Relaxed surfaces of Ta3Na2B8 (R-3m)

Miller indices refer to the conventional cell with roughly a = 3.1 Å, c = 51.1 Å. A slab's termination, or an adsorbate's site, needn't be the most stable one. Unless it was free, the lattice is the bulk crystal's, which may come from another functional.

A (0001) slab (8 B, 2 Na and 3 Ta atoms), relaxed in r2SCAN:
13
Lattice="3.0841 0 0 -1.542 2.6709 0 0 0 28.9871" pbc="T T F"
Na 0 0 7.451
B 1.542 0.89 9.547
B 0 1.781 9.547
Ta 0 0 11.219
B 1.542 0.89 12.842
B 0 1.781 12.842
Ta 0 0 14.494
B 1.542 0.89 16.145
B 0 1.781 16.146
Ta 0 0 17.768
B 1.542 0.89 19.44
B 0 1.781 19.44
Na 0 0 21.536
